Relaxed structures: In0.6875Al0.3125As0.75Sb0.25/GaAs0.125Sb0.875 on GaAs0.125Sb0.875(001)

Each layer is strained to the substrate's lattice, and an alloy is one quasirandom cell.

Bulk In0.6875Al0.3125As0.75Sb0.25, strained in its (001) plane (5 Al, 12 As, 11 In and 4 Sb atoms), relaxed in r2SCAN+rVV10:
32
Lattice="8.5588 0 0 0 8.5588 0 0 0 12.1511" pbc="T T T"
In 4.219 0.029 0.603
In 4.202 4.254 0.634
In 0.069 0.12 0.682
Al 0.119 4.155 0.689
Sb 6.507 4.249 2.19
As 2.071 4.255 2.165
As 2.174 0.009 2.267
Sb 6.388 0.018 2.321
In 2.159 2.18 3.783
In 2.142 6.368 3.767
In 6.39 2.184 3.999
In 6.408 6.366 3.981
As 0.048 2.163 5.368
As 4.221 2.275 5.439
As 0.06 6.395 5.398
As 4.213 6.29 5.463
In 4.203 0.03 6.832
In 0.085 0.016 6.859
In 0.003 4.263 6.948
Al 4.255 4.25 6.917
As 2.246 4.169 8.346
As 2.149 0.129 8.447
As 6.297 4.255 8.403
Sb 6.418 0.008 8.514
In 2.214 6.402 9.749
Al 2.155 2.184 9.824
Al 6.413 2.271 9.927
Al 6.31 6.276 9.857
As 4.245 2.161 11.185
As 0.049 2.265 11.237
Sb 8.505 6.314 11.342
As 4.328 6.403 11.283

A superlattice of the two layers (6 Al, 22 As, 24 Ga, 18 In and 26 Sb atoms), relaxed in r2SCAN:
96
Lattice="8.5588 0 0 0 8.5588 0 0 0 36.3945" pbc="T T T"
In 4.172 4.193 0.581
In 4.183 0.085 0.659
Al 0.151 4.279 0.692
In 0.097 8.556 0.82
Sb 6.493 4.286 2.14
As 2.087 4.27 2.189
As 2.196 0.01 2.378
Sb 6.363 8.555 2.361
In 2.137 2.205 3.832
In 2.174 6.354 3.829
In 6.408 2.214 3.974
In 6.373 6.346 4.014
As 0.028 2.178 5.402
As 4.241 2.293 5.44
As 0.047 6.39 5.407
As 4.217 6.286 5.531
In 0.076 0.014 6.875
In 4.212 0.052 6.854
Al 4.26 4.242 6.949
In 8.557 4.275 6.978
As 2.247 4.17 8.363
As 6.294 4.256 8.426
Sb 6.418 0.01 8.546
As 2.148 0.132 8.462
Al 2.155 2.192 9.84
In 2.216 6.4 9.772
Al 6.408 2.28 9.946
Al 6.302 6.27 9.877
As 4.244 2.177 11.207
As 0.045 2.289 11.235
As 4.328 6.39 11.311
Sb 8.495 6.294 11.354
In 4.227 0.032 12.754
In 0.066 0.13 12.782
In 4.207 4.252 12.84
Al 0.11 4.147 12.875
As 2.15 0.011 14.361
Sb 6.418 0.035 14.44
As 2.058 4.248 14.357
Sb 6.514 4.229 14.419
In 2.141 2.128 15.926
In 2.097 6.412 15.896
In 6.452 6.417 16.129
In 6.408 2.128 16.208
As 4.206 6.426 17.517
As 0.08 2.112 17.592
As 4.191 2.125 17.589
As 0.07 6.432 17.618
Ga 4.227 4.293 18.837
Ga 0.045 4.251 18.891
Ga 4.158 8.541 18.903
Ga 0.123 0.017 18.964
Sb 6.395 0.007 20.343
Sb 6.393 4.258 20.339
As 2.168 0.012 20.402
Sb 2.161 4.272 20.428
Ga 6.414 6.414 21.835
Ga 2.15 6.524 21.807
Ga 2.232 2.044 21.878
Ga 6.313 2.129 21.909
As 4.269 2.116 23.34
Sb 8.558 2.118 23.338
Sb 0.007 6.437 23.344
Sb 4.276 6.43 23.35
Ga 4.285 0.094 24.793
Ga 4.27 4.174 24.776
Ga 8.553 0.003 24.884
Ga 0.008 4.273 24.852
Sb 2.161 0.016 26.361
Sb 6.398 0.019 26.366
Sb 2.159 4.259 26.36
Sb 6.401 4.261 26.368
Ga 2.148 2.138 27.906
Ga 6.418 2.122 27.925
Ga 2.161 6.417 27.88
Ga 6.399 6.438 27.897
Sb 0.014 2.124 29.431
Sb 0.011 6.436 29.427
Sb 4.27 6.442 29.447
Sb 4.273 2.118 29.452
Ga 4.289 4.282 30.929
Ga 8.552 4.267 30.936
Ga 0.094 0.017 31.012
Ga 4.202 0 31.033
As 2.141 0.022 32.44
Sb 2.148 4.267 32.429
Sb 6.435 0.013 32.495
Sb 6.413 4.26 32.484
Ga 2.119 6.517 33.824
Ga 2.202 2.052 33.913
Ga 6.457 6.415 33.992
Ga 6.345 2.135 34.069
As 4.22 2.107 35.365
Sb 4.229 6.45 35.364
Sb 0.053 2.175 35.487
Sb 0.074 6.38 35.478
